Relaxed surfaces of Zr2ReIn (P4/mmm)

Miller indices refer to the conventional cell with roughly a = 3.3 Å, c = 7.0 Å. A slab's termination, or an adsorbate's site, needn't be the most stable one. Unless it was free, the lattice is the bulk crystal's, which may come from another functional.

A (001) slab (2 In, 2 Re and 4 Zr atoms), relaxed in PBEsol with the first 3 atoms held:
8
Lattice="3.3273 0 0 0 3.3273 0 0 0 27.1178" pbc="T T F"
Re 1.664 1.664 11.022
Zr 0 0 12.573
In 1.664 1.664 14.544
In 1.664 1.664 7.533
Zr 0 0 9.448
Zr 0 0 16.523
Re 1.664 1.664 18.121
Zr 0 0 19.585
